Relaxed structures from a DFT study of an adlayer of PF3 on Mo/Si-terminated tetragonal MoSi2(110)

They can include metastable forms and reference structures, such as a clean host or a free molecule. Learned potentials proposed many of the starting structures, and made any amorphous part.

A slab (F3Mo28PSi56), relaxed in rev-vdW-DF2 with the first 42 atoms held:
88
Lattice="12.0174 0 0 -6.0044 10.4182 0 0 0 25" pbc="T T F"
Si 10.746 0.245 6
Mo 8.155 0.744 6
Si 5.564 1.243 6
Si 3.021 1.733 6
Mo 0.43 2.232 6
Si 9.857 2.732 6
Si 7.314 3.222 6
Mo 4.723 3.721 6
Si 2.132 4.22 6
Si -0.411 4.71 6
Mo -3.002 5.209 6
Si 6.424 5.708 6
Si 3.881 6.198 6
Mo 1.29 6.697 6
Si -1.301 7.197 6
Si -3.844 7.686 6
Mo 5.583 8.186 6
Si 2.992 8.685 6
Si 0.449 9.175 6
Mo -2.142 9.674 6
Si -4.733 10.173 6
Mo 0 0 8.274
Si 9.426 0.499 8.274
Si 6.884 0.989 8.274
Mo 4.293 1.488 8.274
Si 1.702 1.988 8.274
Si -0.841 2.477 8.274
Mo 8.585 2.977 8.274
Si 5.994 3.476 8.274
Si 3.451 3.966 8.274
Mo 0.86 4.465 8.274
Si -1.731 4.964 8.274
Si 7.744 5.454 8.274
Mo 5.153 5.953 8.274
Si 2.562 6.452 8.274
Si 0.019 6.942 8.274
Mo -2.572 7.441 8.274
Si 6.854 7.941 8.274
Si 4.312 8.431 8.274
Mo 1.721 8.93 8.274
Si -0.871 9.429 8.274
Si -3.413 9.919 8.274
Mo 8.155 0.746 10.515
Mo 0.43 2.233 10.513
Mo 4.724 3.72 10.515
Mo -2.998 5.225 10.537
Mo 1.296 6.697 10.517
Mo 5.578 8.187 10.517
Mo -2.146 9.658 10.54
Si 10.745 0.248 10.568
Si 5.565 1.244 10.569
Si 3.021 1.732 10.568
Si 9.857 2.733 10.568
Si 7.314 3.223 10.569
Si 2.134 4.218 10.568
Si -0.408 4.71 10.573
Si 6.423 5.708 10.574
Si 3.882 6.197 10.569
Si -1.285 7.193 10.552
Si -3.859 7.689 10.55
Si 2.993 8.687 10.569
Si 0.452 9.175 10.572
Si -4.735 10.174 10.574
Mo -0.003 0.004 12.723
Mo 4.291 1.484 12.722
Mo 8.588 2.984 12.722
Mo 0.864 4.463 12.723
Mo 5.154 5.952 12.722
Mo 1.721 8.933 12.723
Si 9.401 0.503 12.822
Si 6.917 0.993 12.827
Si 1.676 1.991 12.818
Si -0.815 2.475 12.819
Si 5.963 3.476 12.826
Si 3.479 3.964 12.823
Si -1.746 4.954 12.838
Si 7.762 5.44 12.84
Si 2.54 6.458 12.826
Si 0.053 6.937 12.831
Mo -2.569 7.443 12.774
Si 6.819 7.948 12.827
Si 4.334 8.426 12.827
Si -0.88 9.449 12.83
Si -3.395 9.931 12.843
P -2.558 7.493 15.123
F -1.321 8.108 15.915
F -3.688 8.285 15.918
F -2.655 6.153 15.975

A slab (F3Mo28PSi56), relaxed in rev-vdW-DF2 with the first 42 atoms held:
88
Lattice="12.0174 0 0 -6.0044 10.4182 0 0 0 25" pbc="T T F"
Si 10.746 0.245 6
Mo 8.155 0.744 6
Si 5.564 1.243 6
Si 3.021 1.733 6
Mo 0.43 2.232 6
Si 9.857 2.732 6
Si 7.314 3.222 6
Mo 4.723 3.721 6
Si 2.132 4.22 6
Si -0.411 4.71 6
Mo -3.002 5.209 6
Si 6.424 5.708 6
Si 3.881 6.198 6
Mo 1.29 6.697 6
Si -1.301 7.197 6
Si -3.844 7.686 6
Mo 5.583 8.186 6
Si 2.992 8.685 6
Si 0.449 9.175 6
Mo -2.142 9.674 6
Si -4.733 10.173 6
Mo 0 0 8.274
Si 9.426 0.499 8.274
Si 6.884 0.989 8.274
Mo 4.293 1.488 8.274
Si 1.702 1.988 8.274
Si -0.841 2.477 8.274
Mo 8.585 2.977 8.274
Si 5.994 3.476 8.274
Si 3.451 3.966 8.274
Mo 0.86 4.465 8.274
Si -1.731 4.964 8.274
Si 7.744 5.454 8.274
Mo 5.153 5.953 8.274
Si 2.562 6.452 8.274
Si 0.019 6.942 8.274
Mo -2.572 7.441 8.274
Si 6.854 7.941 8.274
Si 4.312 8.431 8.274
Mo 1.721 8.93 8.274
Si -0.871 9.429 8.274
Si -3.413 9.919 8.274
Mo 8.155 0.743 10.515
Mo 0.435 2.249 10.538
Mo 4.728 3.72 10.516
Si 2.146 4.218 10.549
Mo 9.01 5.21 10.517
Mo 1.287 6.681 10.538
Mo 5.582 8.187 10.515
Mo -2.142 9.674 10.512
Si 10.746 0.245 10.569
Si 5.565 1.241 10.567
Si 3.023 1.733 10.576
Si 9.854 2.732 10.57
Si 7.313 3.22 10.569
Si -0.428 4.713 10.553
Si 6.424 5.71 10.569
Si 3.882 6.199 10.575
Si -1.304 7.197 10.571
Si -3.845 7.689 10.569
Si 2.992 8.684 10.569
Si 0.449 9.174 10.568
Si -4.733 10.175 10.568
Mo 0.001 0.006 12.721
Mo 4.297 1.486 12.723
Mo 8.585 2.973 12.722
Mo 5.153 5.954 12.722
Mo -2.575 7.446 12.723
Mo 1.717 8.924 12.722
Si 9.393 0.496 12.827
Si 6.909 0.987 12.82
Si -0.834 2.457 12.825
Si 5.973 3.482 12.827
Si 3.489 3.959 12.823
Mo 0.854 4.466 12.773
Si -1.764 4.97 12.836
Si 7.767 5.449 12.827
Si 2.542 6.467 12.846
Si 0.031 6.958 12.83
Si 6.826 7.944 12.824
Si 4.343 8.431 12.826
Si -0.897 9.433 12.819
Si -3.387 9.918 12.818
Si 1.68 1.981 12.852
P 0.853 4.461 15.122
F -0.051 3.437 15.939
F 2.202 4.182 15.921
F 0.424 5.755 15.945

A slab (F6Mo28P2Si56), relaxed in rev-vdW-DF2 with the first 42 atoms held:
92
Lattice="12.0174 0 0 -6.0044 10.4182 0 0 0 25" pbc="T T F"
Si 10.746 0.245 6
Mo 8.155 0.744 6
Si 5.564 1.243 6
Si 3.021 1.733 6
Mo 0.43 2.232 6
Si 9.857 2.732 6
Si 7.314 3.222 6
Mo 4.723 3.721 6
Si 2.132 4.22 6
Si -0.411 4.71 6
Mo -3.002 5.209 6
Si 6.424 5.708 6
Si 3.881 6.198 6
Mo 1.29 6.697 6
Si -1.301 7.197 6
Si -3.844 7.686 6
Mo 5.583 8.186 6
Si 2.992 8.685 6
Si 0.449 9.175 6
Mo -2.142 9.674 6
Si -4.733 10.173 6
Mo 0 0 8.274
Si 9.426 0.499 8.274
Si 6.884 0.989 8.274
Mo 4.293 1.488 8.274
Si 1.702 1.988 8.274
Si -0.841 2.477 8.274
Mo 8.585 2.977 8.274
Si 5.994 3.476 8.274
Si 3.451 3.966 8.274
Mo 0.86 4.465 8.274
Si -1.731 4.964 8.274
Si 7.744 5.454 8.274
Mo 5.153 5.953 8.274
Si 2.562 6.452 8.274
Si 0.019 6.942 8.274
Mo -2.572 7.441 8.274
Si 6.854 7.941 8.274
Si 4.312 8.431 8.274
Mo 1.721 8.93 8.274
Si -0.871 9.429 8.274
Si -3.413 9.919 8.274
Mo 8.154 0.76 10.532
Mo 0.432 2.216 10.532
Mo 4.718 3.724 10.514
Mo 9.013 5.191 10.534
Mo 1.29 6.697 10.513
Mo 5.585 8.204 10.534
Mo -2.137 9.671 10.514
Si 10.733 0.25 10.555
Si 5.562 1.245 10.57
Si 3.023 1.732 10.57
Si 9.87 2.727 10.555
Si 7.296 3.225 10.553
Si 2.133 4.222 10.568
Si -0.41 4.708 10.574
Si 6.421 5.71 10.57
Si 3.88 6.203 10.57
Si -1.299 7.192 10.57
Si -3.841 7.685 10.57
Si 2.99 8.686 10.574
Si 0.448 9.173 10.568
Si -4.716 10.17 10.553
Mo 4.293 1.488 12.72
Mo 0.861 4.46 12.72
Mo 5.154 5.963 12.722
Mo -2.574 7.432 12.722
Mo 1.72 8.935 12.72
Si 9.39 0.493 12.838
Si 6.889 0.968 12.828
Si 1.696 2.009 12.828
Si -0.805 2.484 12.838
Mo 8.579 2.978 12.773
Si 5.96 3.48 12.834
Si 3.484 3.965 12.828
Si -1.751 4.98 12.841
Si 7.757 5.463 12.823
Si 2.528 6.455 12.823
Si 0.053 6.94 12.823
Si 6.841 7.931 12.823
Si 4.331 8.415 12.84
Si -0.904 9.43 12.828
Si -3.379 9.915 12.834
Mo -5.999 10.416 12.773
P 8.59 3.014 15.126
P 6.009 10.378 15.126
F 9.973 3.003 15.912
F 7.94 4.228 15.922
F 6.675 9.171 15.919
F 4.627 10.371 15.912
F 0.684 1.12 15.965
F 7.889 1.862 15.964

A slab (F6Mo28P2Si56), relaxed in rev-vdW-DF2 with the first 42 atoms held:
92
Lattice="12.0174 0 0 -6.0044 10.4182 0 0 0 25" pbc="T T F"
Si 10.746 0.245 6
Mo 8.155 0.744 6
Si 5.564 1.243 6
Si 3.021 1.733 6
Mo 0.43 2.232 6
Si 9.857 2.732 6
Si 7.314 3.222 6
Mo 4.723 3.721 6
Si 2.132 4.22 6
Si -0.411 4.71 6
Mo -3.002 5.209 6
Si 6.424 5.708 6
Si 3.881 6.198 6
Mo 1.29 6.697 6
Si -1.301 7.197 6
Si -3.844 7.686 6
Mo 5.583 8.186 6
Si 2.992 8.685 6
Si 0.449 9.175 6
Mo -2.142 9.674 6
Si -4.733 10.173 6
Mo 0 0 8.274
Si 9.426 0.499 8.274
Si 6.884 0.989 8.274
Mo 4.293 1.488 8.274
Si 1.702 1.988 8.274
Si -0.841 2.477 8.274
Mo 8.585 2.977 8.274
Si 5.994 3.476 8.274
Si 3.451 3.966 8.274
Mo 0.86 4.465 8.274
Si -1.731 4.964 8.274
Si 7.744 5.454 8.274
Mo 5.153 5.953 8.274
Si 2.562 6.452 8.274
Si 0.019 6.942 8.274
Mo -2.572 7.441 8.274
Si 6.854 7.941 8.274
Si 4.312 8.431 8.274
Mo 1.721 8.93 8.274
Si -0.871 9.429 8.274
Si -3.413 9.919 8.274
Mo 8.151 0.745 10.512
Mo 0.428 2.214 10.537
Mo 4.726 3.742 10.537
Mo -2.997 5.21 10.512
Mo 1.287 6.699 10.514
Mo -2.137 9.675 10.514
Si 10.73 0.246 10.555
Si 5.565 1.25 10.568
Si 3.023 1.737 10.576
Si 9.856 2.73 10.571
Si 7.316 3.226 10.571
Si 2.131 4.219 10.576
Si -0.411 4.706 10.568
Si 6.442 5.71 10.555
Si 3.866 6.203 10.551
Si -1.296 7.196 10.568
Si -3.835 7.687 10.569
Mo 5.584 8.187 10.551
Si 2.985 8.687 10.569
Si 0.446 9.178 10.568
Si -4.717 10.171 10.551
Mo 4.299 1.501 12.722
Mo 8.586 2.978 12.722
Mo 0.857 4.456 12.722
Mo -2.565 7.446 12.719
Mo 1.716 8.93 12.719
Si 9.392 0.511 12.834
Si 6.908 0.982 12.822
Si 1.677 2.002 12.849
Si -0.826 2.488 12.831
Si 5.98 3.469 12.832
Si 3.478 3.955 12.849
Si -1.754 4.975 12.823
Si 7.78 5.446 12.834
Mo 5.164 5.974 12.775
Si 2.515 6.453 12.828
Si 0.043 6.935 12.826
Si 6.866 7.952 12.824
Si 4.302 8.423 12.825
Si -0.893 9.441 12.826
Si -3.365 9.922 12.827
Mo 6.006 10.402 12.774
P 5.179 5.973 15.125
P 5.995 10.404 15.125
F -0.218 1.335 15.943
F 5.374 4.623 15.943
F 3.911 6.49 15.932
F 6.269 6.812 15.922
F 4.911 9.559 15.924
F -4.75 9.893 15.927

A slab (F6Mo28P2Si56), relaxed in rev-vdW-DF2 with the first 42 atoms held:
92
Lattice="12.0174 0 0 -6.0044 10.4182 0 0 0 25" pbc="T T F"
Si 10.746 0.245 6
Mo 8.155 0.744 6
Si 5.564 1.243 6
Si 3.021 1.733 6
Mo 0.43 2.232 6
Si 9.857 2.732 6
Si 7.314 3.222 6
Mo 4.723 3.721 6
Si 2.132 4.22 6
Si -0.411 4.71 6
Mo -3.002 5.209 6
Si 6.424 5.708 6
Si 3.881 6.198 6
Mo 1.29 6.697 6
Si -1.301 7.197 6
Si -3.844 7.686 6
Mo 5.583 8.186 6
Si 2.992 8.685 6
Si 0.449 9.175 6
Mo -2.142 9.674 6
Si -4.733 10.173 6
Mo 0 0 8.274
Si 9.426 0.499 8.274
Si 6.884 0.989 8.274
Mo 4.293 1.488 8.274
Si 1.702 1.988 8.274
Si -0.841 2.477 8.274
Mo 8.585 2.977 8.274
Si 5.994 3.476 8.274
Si 3.451 3.966 8.274
Mo 0.86 4.465 8.274
Si -1.731 4.964 8.274
Si 7.744 5.454 8.274
Mo 5.153 5.953 8.274
Si 2.562 6.452 8.274
Si 0.019 6.942 8.274
Mo -2.572 7.441 8.274
Si 6.854 7.941 8.274
Si 4.312 8.431 8.274
Mo 1.721 8.93 8.274
Si -0.871 9.429 8.274
Si -3.413 9.919 8.274
Mo 8.15 0.744 10.512
Mo 0.428 2.212 10.537
Mo 4.725 3.74 10.537
Mo -2.998 5.209 10.512
Mo 1.286 6.697 10.514
Mo -2.138 9.674 10.514
Si 10.729 0.245 10.555
Si 5.564 1.248 10.568
Si 3.022 1.735 10.576
Si 9.855 2.728 10.571
Si 7.314 3.225 10.571
Si 2.13 4.217 10.575
Si -0.412 4.705 10.568
Si 6.441 5.708 10.555
Si 3.866 6.201 10.551
Si -1.297 7.195 10.568
Si -3.836 7.686 10.569
Mo 5.583 8.185 10.551
Si 2.984 8.685 10.569
Si 0.445 9.176 10.568
Si -4.718 10.17 10.551
Mo 4.297 1.499 12.722
Mo 8.585 2.976 12.722
Mo 0.855 4.454 12.722
Mo -2.567 7.443 12.719
Mo 1.715 8.927 12.719
Si 9.39 0.509 12.834
Si 6.907 0.98 12.822
Si 1.676 2 12.849
Si -0.827 2.486 12.831
Si 5.979 3.467 12.832
Si 3.476 3.952 12.848
Si -1.755 4.973 12.822
Si 7.779 5.444 12.833
Mo 5.162 5.972 12.775
Si 2.514 6.451 12.828
Si 0.042 6.933 12.826
Si 6.864 7.95 12.825
Si 4.301 8.421 12.824
Si -0.894 9.438 12.826
Si -3.366 9.92 12.828
Mo 6.003 10.4 12.775
P 5.176 5.971 15.125
P 5.989 10.406 15.125
F -0.246 1.336 15.939
F 5.356 4.619 15.944
F 3.915 6.502 15.931
F 6.276 6.798 15.921
F 4.915 9.548 15.924
F -4.751 9.917 15.932

A slab (F6Mo28P2Si56), relaxed in rev-vdW-DF2 with the first 42 atoms held:
92
Lattice="12.0174 0 0 -6.0044 10.4182 0 0 0 25" pbc="T T F"
Si 10.746 0.245 6
Mo 8.155 0.744 6
Si 5.564 1.243 6
Si 3.021 1.733 6
Mo 0.43 2.232 6
Si 9.857 2.732 6
Si 7.314 3.222 6
Mo 4.723 3.721 6
Si 2.132 4.22 6
Si -0.411 4.71 6
Mo -3.002 5.209 6
Si 6.424 5.708 6
Si 3.881 6.198 6
Mo 1.29 6.697 6
Si -1.301 7.197 6
Si -3.844 7.686 6
Mo 5.583 8.186 6
Si 2.992 8.685 6
Si 0.449 9.175 6
Mo -2.142 9.674 6
Si -4.733 10.173 6
Mo 0 0 8.274
Si 9.426 0.499 8.274
Si 6.884 0.989 8.274
Mo 4.293 1.488 8.274
Si 1.702 1.988 8.274
Si -0.841 2.477 8.274
Mo 8.585 2.977 8.274
Si 5.994 3.476 8.274
Si 3.451 3.966 8.274
Mo 0.86 4.465 8.274
Si -1.731 4.964 8.274
Si 7.744 5.454 8.274
Mo 5.153 5.953 8.274
Si 2.562 6.452 8.274
Si 0.019 6.942 8.274
Mo -2.572 7.441 8.274
Si 6.854 7.941 8.274
Si 4.312 8.431 8.274
Mo 1.721 8.93 8.274
Si -0.871 9.429 8.274
Si -3.413 9.919 8.274
Mo 8.155 0.744 10.517
Mo 0.422 2.218 10.533
Mo 4.717 3.705 10.537
Mo -3.002 5.21 10.509
Mo 1.291 6.697 10.509
Mo 5.589 8.202 10.537
Mo -2.133 9.688 10.533
Si 10.73 0.247 10.554
Si 5.58 1.241 10.553
Si 3.008 1.735 10.556
Si 9.854 2.734 10.572
Si 7.315 3.224 10.571
Si 2.13 4.219 10.575
Si -0.413 4.711 10.565
Si 6.425 5.71 10.568
Si 3.881 6.197 10.568
Si -1.299 7.196 10.565
Si -3.842 7.688 10.575
Si 2.991 8.683 10.571
Si 0.451 9.173 10.572
Si -4.719 10.172 10.555
Mo 8.583 2.986 12.724
Mo 0.853 4.46 12.72
Mo 5.153 5.954 12.719
Mo -2.564 7.447 12.72
Mo 1.723 8.922 12.724
Mo 12.014 0 12.774
Si 9.395 0.51 12.84
Si 6.916 0.979 12.84
Mo 4.296 1.489 12.774
Si 1.671 2.01 12.837
Si -0.83 2.486 12.832
Si 5.983 3.499 12.824
Si -1.758 4.972 12.813
Si 7.778 5.456 12.82
Si 2.528 6.451 12.82
Si 0.047 6.936 12.813
Si 4.323 8.409 12.824
Si -0.881 9.421 12.832
Si -3.382 9.898 12.837
Si 3.479 3.976 12.851
Si 6.827 7.931 12.851
P 4.3 1.529 15.126
P 6.008 10.379 15.126
F 3.016 2.044 15.911
F 5.362 2.408 15.919
F 4.957 9.487 15.92
F -4.72 9.88 15.91
F 4.512 0.199 15.966
F -0.234 1.288 15.966

A slab (F9Mo28P3Si56), relaxed in rev-vdW-DF2 with the first 42 atoms held:
96
Lattice="12.0174 0 0 -6.0044 10.4182 0 0 0 25" pbc="T T F"
Si 10.746 0.245 6
Mo 8.155 0.744 6
Si 5.564 1.243 6
Si 3.021 1.733 6
Mo 0.43 2.232 6
Si 9.857 2.732 6
Si 7.314 3.222 6
Mo 4.723 3.721 6
Si 2.132 4.22 6
Si -0.411 4.71 6
Mo -3.002 5.209 6
Si 6.424 5.708 6
Si 3.881 6.198 6
Mo 1.29 6.697 6
Si -1.301 7.197 6
Si -3.844 7.686 6
Mo 5.583 8.186 6
Si 2.992 8.685 6
Si 0.449 9.175 6
Mo -2.142 9.674 6
Si -4.733 10.173 6
Mo 0 0 8.274
Si 9.426 0.499 8.274
Si 6.884 0.989 8.274
Mo 4.293 1.488 8.274
Si 1.702 1.988 8.274
Si -0.841 2.477 8.274
Mo 8.585 2.977 8.274
Si 5.994 3.476 8.274
Si 3.451 3.966 8.274
Mo 0.86 4.465 8.274
Si -1.731 4.964 8.274
Si 7.744 5.454 8.274
Mo 5.153 5.953 8.274
Si 2.562 6.452 8.274
Si 0.019 6.942 8.274
Mo -2.572 7.441 8.274
Si 6.854 7.941 8.274
Si 4.312 8.431 8.274
Mo 1.721 8.93 8.274
Si -0.871 9.429 8.274
Si -3.413 9.919 8.274
Mo 8.148 0.728 10.532
Mo 0.426 2.213 10.536
Mo 4.726 3.74 10.53
Mo -2.998 5.208 10.508
Mo 1.29 6.713 10.532
Mo 5.588 8.184 10.548
Mo -2.142 9.676 10.512
Si 10.732 0.242 10.559
Si 5.563 1.248 10.569
Si 3.022 1.738 10.57
Si 9.857 2.728 10.571
Si 7.314 3.224 10.569
Si 2.131 4.221 10.57
Si -0.413 4.706 10.566
Si 6.441 5.707 10.554
Si 3.868 6.203 10.56
Si -1.298 7.196 10.57
Si -3.837 7.685 10.569
Si 3.001 8.681 10.556
Si 0.433 9.177 10.555
Si -4.717 10.169 10.555
Mo 4.295 1.503 12.719
Mo 8.584 2.973 12.718
Mo 0.859 4.463 12.716
Mo -2.567 7.439 12.716
Si 9.405 0.528 12.842
Si 6.9 0.999 12.829
Si 1.686 2.011 12.827
Si -0.816 2.493 12.837
Si 5.978 3.473 12.826
Si 3.472 3.953 12.834
Si -1.759 4.971 12.825
Si 7.786 5.443 12.825
Mo 5.161 5.966 12.776
Si 2.522 6.441 12.847
Si 0.033 6.918 12.835
Si 6.863 7.947 12.831
Si 4.318 8.43 12.84
Mo 1.715 8.934 12.774
Si -0.907 9.441 12.829
Si -3.369 9.914 12.832
Mo 6.016 10.409 12.778
P 0.082 0.127 15.128
P 5.192 5.902 15.13
P 1.632 9.017 15.13
F 1.415 0.62 15.845
F 0.585 9.978 15.846
F 11.107 1.085 15.915
F 4.96 4.539 15.912
F 6.502 6.334 15.915
F 4.159 6.763 15.969
F 1.29 7.723 15.979
F 5.879 9.259 16.027
F 2.898 9.474 15.966

A slab (F9Mo28P3Si56), relaxed in rev-vdW-DF2 with the first 42 atoms held:
96
Lattice="12.0174 0 0 -6.0044 10.4182 0 0 0 25" pbc="T T F"
Si 10.746 0.245 6
Mo 8.155 0.744 6
Si 5.564 1.243 6
Si 3.021 1.733 6
Mo 0.43 2.232 6
Si 9.857 2.732 6
Si 7.314 3.222 6
Mo 4.723 3.721 6
Si 2.132 4.22 6
Si -0.411 4.71 6
Mo -3.002 5.209 6
Si 6.424 5.708 6
Si 3.881 6.198 6
Mo 1.29 6.697 6
Si -1.301 7.197 6
Si -3.844 7.686 6
Mo 5.583 8.186 6
Si 2.992 8.685 6
Si 0.449 9.175 6
Mo -2.142 9.674 6
Si -4.733 10.173 6
Mo 0 0 8.274
Si 9.426 0.499 8.274
Si 6.884 0.989 8.274
Mo 4.293 1.488 8.274
Si 1.702 1.988 8.274
Si -0.841 2.477 8.274
Mo 8.585 2.977 8.274
Si 5.994 3.476 8.274
Si 3.451 3.966 8.274
Mo 0.86 4.465 8.274
Si -1.731 4.964 8.274
Si 7.744 5.454 8.274
Mo 5.153 5.953 8.274
Si 2.562 6.452 8.274
Si 0.019 6.942 8.274
Mo -2.572 7.441 8.274
Si 6.854 7.941 8.274
Si 4.312 8.431 8.274
Mo 1.721 8.93 8.274
Si -0.871 9.429 8.274
Si -3.413 9.919 8.274
Mo 0.434 2.233 10.51
Mo 4.719 3.72 10.509
Mo 1.299 6.715 10.533
Mo 5.583 8.185 10.511
Mo -2.149 9.656 10.535
Si 10.752 0.247 10.569
Mo 8.153 0.746 10.554
Si 5.558 1.241 10.573
Si 3.018 1.732 10.566
Si 9.874 2.729 10.557
Si 7.297 3.222 10.552
Si 2.136 4.221 10.566
Si -0.403 4.71 10.568
Mo -3.001 5.207 10.552
Si 6.418 5.706 10.567
Si 3.88 6.2 10.57
Si -1.286 7.193 10.556
Si -3.86 7.684 10.557
Si 3.007 8.687 10.556
Si 0.435 9.18 10.561
Si -4.731 10.172 10.57
Mo 0.003 0.004 12.718
Mo 4.283 1.479 12.717
Mo 0.869 4.478 12.715
Mo 5.15 5.947 12.716
Si 9.436 0.507 12.825
Si 6.887 0.991 12.847
Si 1.676 2.004 12.822
Si -0.797 2.473 12.837
Mo 8.589 2.981 12.775
Si 5.944 3.48 12.824
Si 3.474 3.952 12.822
Si -1.723 4.973 12.827
Si 7.734 5.442 12.823
Si 2.55 6.449 12.835
Si 0.054 6.926 12.837
Mo -2.582 7.419 12.776
Si 6.821 7.956 12.838
Si 4.351 8.413 12.832
Mo 1.73 8.95 12.78
Si -3.4 9.924 12.833
Si -0.905 9.447 12.85
P 8.597 3.05 15.122
P -2.624 7.442 15.127
P 1.788 8.895 15.133
F 7.307 3.543 15.905
F 9.652 3.953 15.895
F -3.755 6.651 15.913
F 1.537 7.541 15.922
F -2.782 8.808 15.924
F 3.117 9.295 15.902
F 8.842 1.736 15.977
F -1.386 6.892 15.951
F 0.784 9.789 15.977

A slab (F9Mo28P3Si56), relaxed in rev-vdW-DF2 with the first 42 atoms held:
96
Lattice="12.0174 0 0 -6.0044 10.4182 0 0 0 25" pbc="T T F"
Si 10.746 0.245 6
Mo 8.155 0.744 6
Si 5.564 1.243 6
Si 3.021 1.733 6
Mo 0.43 2.232 6
Si 9.857 2.732 6
Si 7.314 3.222 6
Mo 4.723 3.721 6
Si 2.132 4.22 6
Si -0.411 4.71 6
Mo -3.002 5.209 6
Si 6.424 5.708 6
Si 3.881 6.198 6
Mo 1.29 6.697 6
Si -1.301 7.197 6
Si -3.844 7.686 6
Mo 5.583 8.186 6
Si 2.992 8.685 6
Si 0.449 9.175 6
Mo -2.142 9.674 6
Si -4.733 10.173 6
Mo 0 0 8.274
Si 9.426 0.499 8.274
Si 6.884 0.989 8.274
Mo 4.293 1.488 8.274
Si 1.702 1.988 8.274
Si -0.841 2.477 8.274
Mo 8.585 2.977 8.274
Si 5.994 3.476 8.274
Si 3.451 3.966 8.274
Mo 0.86 4.465 8.274
Si -1.731 4.964 8.274
Si 7.744 5.454 8.274
Mo 5.153 5.953 8.274
Si 2.562 6.452 8.274
Si 0.019 6.942 8.274
Mo -2.572 7.441 8.274
Si 6.854 7.941 8.274
Si 4.312 8.431 8.274
Mo 1.721 8.93 8.274
Si -0.871 9.429 8.274
Si -3.413 9.919 8.274
Mo 8.158 0.759 10.532
Mo 0.427 2.218 10.529
Mo 4.712 3.706 10.535
Mo 9.011 5.193 10.531
Mo 1.29 6.697 10.507
Mo 5.588 8.202 10.532
Mo -2.134 9.687 10.531
Si 10.732 0.248 10.558
Si 5.579 1.241 10.558
Si 3.008 1.734 10.556
Si 9.868 2.728 10.557
Si 7.299 3.223 10.556
Si 2.132 4.221 10.575
Si -0.41 4.71 10.568
Si 6.422 5.709 10.57
Si 3.879 6.199 10.567
Si -1.298 7.194 10.565
Si -3.843 7.686 10.572
Si 2.991 8.684 10.569
Si 0.451 9.174 10.571
Si -4.719 10.171 10.556
Mo 0.855 4.462 12.719
Mo 5.15 5.954 12.718
Mo -2.568 7.442 12.716
Mo 1.723 8.93 12.721
Si 9.397 0.495 12.848
Mo 4.295 1.483 12.773
Si 1.67 2.01 12.837
Si -0.818 2.485 12.833
Mo 8.587 2.991 12.777
Si 5.976 3.5 12.833
Si -1.743 4.991 12.82
Si 7.767 5.473 12.829
Si 2.525 6.454 12.817
Si 0.054 6.937 12.815
Si 6.826 7.932 12.842
Si 4.323 8.404 12.82
Si -0.888 9.417 12.832
Si -3.383 9.896 12.836
Mo 6.009 10.412 12.774
Si 6.907 0.967 12.851
Si 3.48 3.969 12.853
P 4.261 1.483 15.125
P 8.652 3.126 15.132
P 5.99 10.337 15.129
F 4.528 0.153 15.948
F 2.936 1.916 15.89
F 5.258 2.406 15.948
F -2.042 3.618 15.86
F 7.656 4.085 15.91
F 4.878 9.5 15.896
F -4.777 9.744 15.91
F -0.173 1.244 15.983
F 8.418 1.835 16.021

A slab (F9Mo28P3Si56), relaxed in rev-vdW-DF2 with the first 42 atoms held:
96
Lattice="12.0174 0 0 -6.0044 10.4182 0 0 0 25" pbc="T T F"
Si 10.746 0.245 6
Mo 8.155 0.744 6
Si 5.564 1.243 6
Si 3.021 1.733 6
Mo 0.43 2.232 6
Si 9.857 2.732 6
Si 7.314 3.222 6
Mo 4.723 3.721 6
Si 2.132 4.22 6
Si -0.411 4.71 6
Mo -3.002 5.209 6
Si 6.424 5.708 6
Si 3.881 6.198 6
Mo 1.29 6.697 6
Si -1.301 7.197 6
Si -3.844 7.686 6
Mo 5.583 8.186 6
Si 2.992 8.685 6
Si 0.449 9.175 6
Mo -2.142 9.674 6
Si -4.733 10.173 6
Mo 0 0 8.274
Si 9.426 0.499 8.274
Si 6.884 0.989 8.274
Mo 4.293 1.488 8.274
Si 1.702 1.988 8.274
Si -0.841 2.477 8.274
Mo 8.585 2.977 8.274
Si 5.994 3.476 8.274
Si 3.451 3.966 8.274
Mo 0.86 4.465 8.274
Si -1.731 4.964 8.274
Si 7.744 5.454 8.274
Mo 5.153 5.953 8.274
Si 2.562 6.452 8.274
Si 0.019 6.942 8.274
Mo -2.572 7.441 8.274
Si 6.854 7.941 8.274
Si 4.312 8.431 8.274
Mo 1.721 8.93 8.274
Si -0.871 9.429 8.274
Si -3.413 9.919 8.274
Mo 8.151 0.743 10.509
Mo 4.731 3.738 10.533
Mo -3.002 5.209 10.511
Mo 1.283 6.68 10.534
Mo -2.138 9.675 10.51
Si 10.729 0.245 10.552
Si 5.568 1.244 10.566
Si 3.029 1.734 10.568
Mo 0.431 2.23 10.552
Si 9.851 2.73 10.567
Si 7.312 3.224 10.569
Si 2.146 4.217 10.556
Si -0.428 4.708 10.557
Si 6.44 5.711 10.556
Si 3.868 6.203 10.56
Si -1.299 7.195 10.57
Si -3.838 7.689 10.569
Mo 5.581 8.188 10.555
Si 2.986 8.683 10.573
Si 0.446 9.173 10.566
Si -4.715 10.171 10.557
Mo 4.301 1.502 12.715
Mo 8.582 2.971 12.716
Mo -2.569 7.446 12.718
Mo 1.711 8.921 12.717
Mo 0.004 0.004 12.776
Si 9.376 0.504 12.824
Si 6.906 0.975 12.822
Si 1.709 1.996 12.827
Si -0.852 2.466 12.822
Si 5.982 3.471 12.834
Si 3.486 3.95 12.836
Mo 0.85 4.443 12.776
Si -1.765 4.98 12.838
Si 7.783 5.437 12.832
Mo 5.161 5.973 12.78
Si 2.527 6.471 12.85
Si 0.032 6.948 12.832
Si 6.864 7.948 12.826
Si 4.315 8.431 12.847
Si -0.896 9.445 12.823
Si -3.37 9.915 12.837
P 0.008 0.072 15.123
P 0.81 4.465 15.126
P 5.218 5.907 15.133
F 10.742 0.587 15.903
F 1.076 0.957 15.899
F -0.309 3.659 15.914
F 2.056 3.931 15.949
F 4.986 4.545 15.915
F 0.635 5.829 15.924
F 6.54 6.322 15.906
F 4.2 6.781 15.981
F 6.239 9.172 15.978
